Relaxed structures from a DFT study of these cases, among others:
- gaseous AlF2(CH3)
- the reaction Al* + F* + Al(CH3)3(g) → Al(CH3)* + AlF(CH3)2(g) at a top Al atom (originally bonded to 4 F and 2 O) on amorphous AlOF
- the reaction Al* + 3 F* + Al(CH3)3(g) → Al vacancy + AlF2(CH3)(g) + AlF(CH3)2(g) at a top Al atom (originally bonded to 4 F and 2 O) on amorphous AlOF
- a top Al atom (originally bonded to 4 F and 2 O) carrying 1 CH3 (the surface has 1 F fewer) on amorphous AlOF
- the reaction Al* + 3 F* + CH4(g) → Al vacancy + AlF2(CH3)(g) + HF(g) at a top Al atom (originally bonded to 4 F and 2 O) on amorphous AlOF
- the vacancy left by removing a top Al atom (originally bonded to 4 F and 2 O) and 3 F on amorphous AlOF
- the reaction Al* + F* + CH4(g) → Al(CH3)* + HF(g) at a top Al atom (originally bonded to 4 F and 2 O) on amorphous AlOF
- the reaction Al(CH3)* + 2 F* → Al vacancy + AlF2(CH3)(g) at a top Al atom (originally bonded to 4 F and 2 O) on amorphous AlOF

They can include metastable forms and reference structures, such as a clean host or a free molecule. Learned potentials proposed many of the starting structures, and made any amorphous part.

A slab (Al36CF35H3O36), relaxed in r2SCAN+rVV10 with the first 50 atoms held:
111
Lattice="11.8 0 0 0 11.8 0 0 0 30" pbc="T T F"
F 10.697 7.894 6
F 9.956 0.698 6.312
F 0.081 10.541 6.388
F 7.578 2.884 6.626
F 10.168 3.12 6.922
Al 11.182 9.065 7.038
F 0.736 4.896 7.112
F 4.406 11.67 7.09
F 0.494 1.266 7.216
F 5.581 4.692 7.21
Al 8.903 1.732 7.39
Al 10.992 11.716 7.613
F 3.149 5.864 7.743
O 7.801 0.434 7.751
O 10.007 10.14 7.834
Al 11.315 3.894 7.93
F 7.989 8.231 7.868
F 2.638 10.022 7.952
Al 6.657 3.512 8.078
O 0.449 8.503 8.326
O 5.63 2.116 8.474
Al 1.987 4.706 8.517
Al 3.735 11.307 8.586
O 10.121 1.186 8.706
Al 4.669 5.369 8.722
Al 6.506 0.613 8.793
F 8.25 3.054 8.789
O 0.904 3.211 8.783
F 10.396 4.955 8.819
Al 1.187 1.349 8.881
O 0.516 11.398 8.9
O 2.969 1.115 9.017
O 3.532 3.892 8.958
O 5.281 7.063 9.12
Al 8.951 9.459 9.069
Al 6.886 7.761 9.151
Al 1.305 9.852 9.228
F 1.041 6.029 9.378
O 5.343 11.234 9.398
Al 4.187 2.355 9.492
O 6.14 4.533 9.494
Al 11.675 7.544 9.806
O 9.956 8.141 9.762
O 7.263 9.385 9.835
O 7.86 6.577 10.014
F 2.766 10.49 10.148
Al 9.255 0.782 10.188
F 3.42 5.972 10.242
F 9.342 10.8 10.253
O 7.462 0.971 10.381
F 0.765 1.519 10.626
O 0.759 8.886 10.708
Al 5.931 10.287 10.811
Al 7.002 5.244 10.902
Al 4.448 7.225 10.888
Al 9.303 7.02 11.045
O 4.894 8.91 10.989
O 4.939 2.006 11.075
O 11.025 6.388 11.113
Al 6.681 2.097 11.524
F 2.364 3.4 11.522
O 10.04 1.19 11.627
O 5.59 6.061 11.687
O 7.379 3.676 11.779
F 11.672 3.607 11.997
O 4.72 11.146 11.999
F 2.614 1.077 12.22
Al 1.055 2.215 12.204
O 3.266 7.786 12.239
O 8.315 5.875 12.311
Al 3.765 9.598 12.29
Al 11.722 5.371 12.355
O 9.188 8.174 12.412
Al 0.673 9.348 12.392
F 6.951 9.905 12.403
Al 4.511 1.031 12.612
O 1.589 5.457 12.833
O 2.129 10.253 12.834
Al 10.59 0.214 12.902
O 10.995 10.215 12.885
O 6.376 1.225 13.058
Al 2.873 4.158 13.101
O 0.42 0.857 13.221
F 0.753 7.857 13.25
F 4.119 2.883 13.317
Al 9.313 9.686 13.328
Al 8.163 4.407 13.357
Al 5.446 6.002 13.431
Al 2.459 6.865 13.508
H 9.2 2.137 13.629
O 8.97 11.451 13.623
O 3.818 5.521 13.743
F 10.75 5.597 13.681
Al 8.238 7.219 13.668
F 1.665 3.021 13.773
O 6.401 7.41 13.847
Al 1.924 11.75 13.809
F 4.713 9.33 13.856
F 6.448 4.678 13.985
Al 6.478 9.192 14.025
F 3.641 0.445 14.156
Al 7.447 0.422 14.222
C 9.258 3.065 14.202
H 10.304 3.366 14.217
O 8.222 8.896 14.495
F 6.485 10.818 14.744
F 8.478 5.898 14.753
F 2.565 7.511 15.032
H 8.955 2.877 15.23
F 1.419 11.313 15.32
F 7.586 1.187 15.669

A slab (Al36CF35H3O36), relaxed in r2SCAN+rVV10 with the first 50 atoms held:
111
Lattice="11.8 0 0 0 11.8 0 0 0 30" pbc="T T F"
F 10.697 7.894 6
F 9.956 0.698 6.312
F 0.081 10.541 6.388
F 7.578 2.884 6.626
F 10.168 3.12 6.922
Al 11.182 9.065 7.038
F 0.736 4.896 7.112
F 4.406 11.67 7.09
F 0.494 1.266 7.216
F 5.581 4.692 7.21
Al 8.903 1.732 7.39
Al 10.992 11.716 7.613
F 3.149 5.864 7.743
O 7.801 0.434 7.751
O 10.007 10.14 7.834
Al 11.315 3.894 7.93
F 7.989 8.231 7.868
F 2.638 10.022 7.952
Al 6.657 3.512 8.078
O 0.449 8.503 8.326
O 5.63 2.116 8.474
Al 1.987 4.706 8.517
Al 3.735 11.307 8.586
O 10.121 1.186 8.706
Al 4.669 5.369 8.722
Al 6.506 0.613 8.793
F 8.25 3.054 8.789
O 0.904 3.211 8.783
F 10.396 4.955 8.819
Al 1.187 1.349 8.881
O 0.516 11.398 8.9
O 2.969 1.115 9.017
O 3.532 3.892 8.958
O 5.281 7.063 9.12
Al 8.951 9.459 9.069
Al 6.886 7.761 9.151
Al 1.305 9.852 9.228
F 1.041 6.029 9.378
O 5.343 11.234 9.398
Al 4.187 2.355 9.492
O 6.14 4.533 9.494
Al 11.675 7.544 9.806
O 9.956 8.141 9.762
O 7.263 9.385 9.835
O 7.86 6.577 10.014
F 2.766 10.49 10.148
Al 9.255 0.782 10.188
F 3.42 5.972 10.242
F 9.342 10.8 10.253
O 7.462 0.971 10.381
F 0.807 1.457 10.612
O 0.747 8.887 10.707
Al 5.928 10.29 10.816
Al 6.977 5.276 10.897
Al 4.441 7.219 10.922
O 4.9 8.905 11.017
O 4.952 2.041 11.072
Al 9.277 7.06 11.066
O 10.998 6.384 11.167
Al 6.693 2.116 11.506
F 2.439 3.457 11.52
O 10.067 1.241 11.596
F 0.01 3.522 11.748
O 7.464 3.692 11.688
O 5.593 6.065 11.713
O 4.707 11.16 11.992
F 2.67 1.108 12.141
Al 1.159 2.168 12.16
O 3.199 7.808 12.21
Al 11.658 5.202 12.265
Al 3.746 9.61 12.284
O 8.28 5.921 12.353
O 9.168 8.24 12.401
Al 0.647 9.362 12.388
F 6.959 9.97 12.37
Al 4.515 1.046 12.603
O 2.108 10.262 12.842
Al 10.604 0.274 12.881
O 10.983 10.266 12.856
O 1.444 5.435 12.951
O 6.358 1.291 13.051
Al 2.862 4.175 13.117
Al 8.442 4.291 13.11
O 0.461 0.86 13.208
F 10.289 4.684 13.233
F 0.7 7.883 13.264
Al 9.287 9.777 13.301
F 4.106 2.892 13.353
Al 5.543 5.952 13.489
Al 2.419 6.869 13.489
O 8.997 11.558 13.613
F 1.658 3.006 13.738
O 3.806 5.562 13.654
Al 8.231 7.319 13.697
F 8.737 2.756 13.784
O 6.408 7.476 13.859
F 4.697 9.376 13.856
Al 1.892 11.712 13.864
Al 6.469 9.289 14.015
F 3.581 0.463 14.148
Al 7.511 0.594 14.217
H 6.236 3.514 14.393
C 6.541 4.552 14.516
O 8.199 9.028 14.473
F 6.495 10.953 14.671
F 8.975 6.309 14.82
H 7.561 4.565 14.948
F 2.526 7.491 15.024
F 1.366 11.275 15.363
H 6.054 4.855 15.46
F 7.609 1.298 15.7

A slab (Al36CF35H3O36), relaxed in r2SCAN+rVV10 with the first 50 atoms held:
111
Lattice="11.8 0 0 0 11.8 0 0 0 30" pbc="T T F"
F 10.697 7.894 6
F 9.956 0.698 6.312
F 0.081 10.541 6.388
F 7.578 2.884 6.626
F 10.168 3.12 6.922
Al 11.182 9.065 7.038
F 0.736 4.896 7.112
F 4.406 11.67 7.09
F 0.494 1.266 7.216
F 5.581 4.692 7.21
Al 8.903 1.732 7.39
Al 10.992 11.716 7.613
F 3.149 5.864 7.743
O 7.801 0.434 7.751
O 10.007 10.14 7.834
Al 11.315 3.894 7.93
F 7.989 8.231 7.868
F 2.638 10.022 7.952
Al 6.657 3.512 8.078
O 0.449 8.503 8.326
O 5.63 2.116 8.474
Al 1.987 4.706 8.517
Al 3.735 11.307 8.586
O 10.121 1.186 8.706
Al 4.669 5.369 8.722
Al 6.506 0.613 8.793
F 8.25 3.054 8.789
O 0.904 3.211 8.783
F 10.396 4.955 8.819
Al 1.187 1.349 8.881
O 0.516 11.398 8.9
O 2.969 1.115 9.017
O 3.532 3.892 8.958
O 5.281 7.063 9.12
Al 8.951 9.459 9.069
Al 6.886 7.761 9.151
Al 1.305 9.852 9.228
F 1.041 6.029 9.378
O 5.343 11.234 9.398
Al 4.187 2.355 9.492
O 6.14 4.533 9.494
Al 11.675 7.544 9.806
O 9.956 8.141 9.762
O 7.263 9.385 9.835
O 7.86 6.577 10.014
F 2.766 10.49 10.148
Al 9.255 0.782 10.188
F 3.42 5.972 10.242
F 9.342 10.8 10.253
O 7.462 0.971 10.381
F 0.753 1.444 10.602
O 0.777 8.867 10.708
Al 5.939 10.302 10.807
Al 7.01 5.243 10.923
Al 4.468 7.209 10.925
O 4.947 2.031 11.062
O 11.01 6.377 11.14
Al 9.282 7.03 11.054
O 5.009 8.87 11.131
Al 6.688 2.152 11.491
F 2.41 3.397 11.506
O 10.025 1.132 11.66
O 5.58 6.03 11.715
F 11.767 3.468 11.801
O 7.479 3.678 11.752
O 4.725 11.129 12.046
F 2.664 1.065 12.082
Al 1.136 2.108 12.161
Al 11.664 5.186 12.244
F 7.189 10.5 12.172
O 8.238 5.917 12.306
O 3.271 7.754 12.275
O 9.152 8.179 12.425
Al 0.738 9.287 12.401
Al 3.871 9.54 12.442
Al 4.47 1.042 12.573
Al 10.64 0.124 12.882
O 1.472 5.38 12.899
O 11.059 10.129 12.937
O 2.18 10.181 12.908
O 6.358 1.239 13.006
Al 2.836 4.107 13.106
O 0.478 0.759 13.192
F 0.734 7.789 13.244
F 4.103 2.836 13.327
F 10.379 4.871 13.309
Al 8.311 4.433 13.391
Al 9.382 9.594 13.435
Al 5.429 5.94 13.466
Al 2.414 6.801 13.504
Al 7.335 11.698 13.485
Al 8.11 7.246 13.636
F 1.65 2.932 13.736
O 3.773 5.468 13.713
O 9.06 11.369 13.655
H 9.33 2.171 13.818
Al 1.892 11.632 13.906
F 6.489 4.662 13.967
O 6.335 7.336 13.989
F 4.771 9.325 13.989
F 3.545 0.461 14.143
C 8.793 2.877 14.459
O 8.187 8.865 14.536
F 8.604 5.948 14.695
F 6.552 10.84 14.746
H 7.922 2.374 14.89
Al 6.356 8.945 14.87
F 2.494 7.424 15.038
H 9.461 3.139 15.282
F 1.335 11.226 15.4
F 5.964 8.788 16.453

A slab (Al36CF35H3O36), relaxed in r2SCAN+rVV10 with the first 50 atoms held:
111
Lattice="11.8 0 0 0 11.8 0 0 0 30" pbc="T T F"
F 10.697 7.894 6
F 9.956 0.698 6.312
F 0.081 10.541 6.388
F 7.578 2.884 6.626
F 10.168 3.12 6.922
Al 11.182 9.065 7.038
F 0.736 4.896 7.112
F 4.406 11.67 7.09
F 0.494 1.266 7.216
F 5.581 4.692 7.21
Al 8.903 1.732 7.39
Al 10.992 11.716 7.613
F 3.149 5.864 7.743
O 7.801 0.434 7.751
O 10.007 10.14 7.834
Al 11.315 3.894 7.93
F 7.989 8.231 7.868
F 2.638 10.022 7.952
Al 6.657 3.512 8.078
O 0.449 8.503 8.326
O 5.63 2.116 8.474
Al 1.987 4.706 8.517
Al 3.735 11.307 8.586
O 10.121 1.186 8.706
Al 4.669 5.369 8.722
Al 6.506 0.613 8.793
F 8.25 3.054 8.789
O 0.904 3.211 8.783
F 10.396 4.955 8.819
Al 1.187 1.349 8.881
O 0.516 11.398 8.9
O 2.969 1.115 9.017
O 3.532 3.892 8.958
O 5.281 7.063 9.12
Al 8.951 9.459 9.069
Al 6.886 7.761 9.151
Al 1.305 9.852 9.228
F 1.041 6.029 9.378
O 5.343 11.234 9.398
Al 4.187 2.355 9.492
O 6.14 4.533 9.494
Al 11.675 7.544 9.806
O 9.956 8.141 9.762
O 7.263 9.385 9.835
O 7.86 6.577 10.014
F 2.766 10.49 10.148
Al 9.255 0.782 10.188
F 3.42 5.972 10.242
F 9.342 10.8 10.253
O 7.462 0.971 10.381
F 0.752 1.445 10.602
O 0.776 8.868 10.708
Al 5.939 10.302 10.807
Al 7.01 5.244 10.923
Al 4.468 7.208 10.925
O 4.947 2.032 11.062
O 11.01 6.377 11.139
Al 9.282 7.03 11.055
O 5.009 8.87 11.131
Al 6.689 2.152 11.491
F 2.411 3.398 11.507
O 10.023 1.133 11.66
O 5.579 6.028 11.715
F 11.767 3.468 11.803
O 7.48 3.677 11.753
O 4.725 11.129 12.046
F 2.665 1.065 12.081
Al 1.136 2.109 12.161
Al 11.665 5.187 12.245
F 7.189 10.499 12.171
O 8.238 5.917 12.306
O 3.271 7.753 12.276
O 9.152 8.18 12.425
Al 0.737 9.287 12.401
Al 3.871 9.54 12.442
Al 4.469 1.042 12.573
Al 10.638 0.125 12.881
O 1.473 5.381 12.9
O 11.058 10.13 12.936
O 2.179 10.18 12.908
O 6.358 1.238 13.006
Al 2.837 4.107 13.106
O 0.478 0.759 13.192
F 0.733 7.789 13.244
F 4.103 2.835 13.327
F 10.381 4.875 13.311
Al 8.312 4.431 13.39
Al 9.382 9.595 13.435
Al 5.43 5.939 13.467
Al 2.415 6.8 13.505
Al 7.334 11.697 13.484
Al 8.111 7.247 13.636
F 1.65 2.932 13.736
O 3.774 5.467 13.714
O 9.059 11.37 13.655
H 9.409 2.208 13.861
Al 1.89 11.631 13.907
F 6.49 4.661 13.968
O 6.335 7.336 13.989
F 4.77 9.325 13.99
F 3.542 0.461 14.143
C 8.804 2.887 14.469
O 8.187 8.865 14.536
F 8.604 5.95 14.695
F 6.551 10.84 14.746
H 7.937 2.344 14.857
Al 6.356 8.944 14.87
F 2.494 7.424 15.038
H 9.414 3.179 15.327
F 1.332 11.224 15.4
F 5.965 8.787 16.453

A slab (Al36CF35H3O36), relaxed in r2SCAN+rVV10 with the first 50 atoms held:
111
Lattice="11.8 0 0 0 11.8 0 0 0 30" pbc="T T F"
F 10.697 7.894 6
F 9.956 0.698 6.312
F 0.081 10.541 6.388
F 7.578 2.884 6.626
F 10.168 3.12 6.922
Al 11.182 9.065 7.038
F 0.736 4.896 7.112
F 4.406 11.67 7.09
F 0.494 1.266 7.216
F 5.581 4.692 7.21
Al 8.903 1.732 7.39
Al 10.992 11.716 7.613
F 3.149 5.864 7.743
O 7.801 0.434 7.751
O 10.007 10.14 7.834
Al 11.315 3.894 7.93
F 7.989 8.231 7.868
F 2.638 10.022 7.952
Al 6.657 3.512 8.078
O 0.449 8.503 8.326
O 5.63 2.116 8.474
Al 1.987 4.706 8.517
Al 3.735 11.307 8.586
O 10.121 1.186 8.706
Al 4.669 5.369 8.722
Al 6.506 0.613 8.793
F 8.25 3.054 8.789
O 0.904 3.211 8.783
F 10.396 4.955 8.819
Al 1.187 1.349 8.881
O 0.516 11.398 8.9
O 2.969 1.115 9.017
O 3.532 3.892 8.958
O 5.281 7.063 9.12
Al 8.951 9.459 9.069
Al 6.886 7.761 9.151
Al 1.305 9.852 9.228
F 1.041 6.029 9.378
O 5.343 11.234 9.398
Al 4.187 2.355 9.492
O 6.14 4.533 9.494
Al 11.675 7.544 9.806
O 9.956 8.141 9.762
O 7.263 9.385 9.835
O 7.86 6.577 10.014
F 2.766 10.49 10.148
Al 9.255 0.782 10.188
F 3.42 5.972 10.242
F 9.342 10.8 10.253
O 7.462 0.971 10.381
F 0.743 1.425 10.596
O 0.765 8.873 10.708
Al 5.937 10.294 10.809
Al 6.996 5.253 10.921
Al 9.277 7.042 11.048
Al 4.473 7.192 10.958
O 4.951 2.031 11.061
O 10.997 6.373 11.136
O 5.025 8.855 11.149
Al 6.691 2.144 11.501
F 2.411 3.396 11.482
O 10.013 1.148 11.66
F 11.784 3.459 11.734
O 5.584 6.003 11.742
O 7.472 3.685 11.77
O 4.718 11.121 12.044
F 2.66 1.06 12.056
Al 1.137 2.096 12.146
Al 11.657 5.159 12.198
O 3.234 7.769 12.246
F 7.193 10.514 12.169
O 8.235 5.916 12.295
O 9.152 8.182 12.423
Al 0.722 9.293 12.401
Al 3.859 9.532 12.437
Al 4.453 1.032 12.562
Al 10.62 0.152 12.893
O 1.438 5.38 12.888
O 11.042 10.149 12.93
O 2.167 10.182 12.912
O 6.342 1.24 13.016
Al 2.819 4.115 13.076
O 0.472 0.764 13.193
F 10.313 4.73 13.187
F 0.715 7.797 13.245
F 4.063 2.818 13.313
Al 8.417 4.401 13.284
Al 9.372 9.607 13.431
Al 5.497 5.824 13.519
Al 2.414 6.796 13.482
Al 7.325 11.702 13.495
O 3.761 5.475 13.648
Al 8.126 7.238 13.639
F 1.627 2.943 13.709
O 9.049 11.389 13.674
Al 1.871 11.624 13.916
F 8.767 2.934 14.032
O 6.361 7.3 13.99
F 4.766 9.293 13.979
F 3.521 0.46 14.134
H 6.04 3.361 14.367
O 8.19 8.862 14.534
C 6.363 4.377 14.574
F 8.753 5.947 14.645
F 6.536 10.821 14.737
Al 6.353 8.914 14.855
F 2.488 7.397 15.025
H 7.298 4.319 15.136
H 5.72 4.718 15.408
F 1.314 11.224 15.412
F 5.963 8.758 16.44
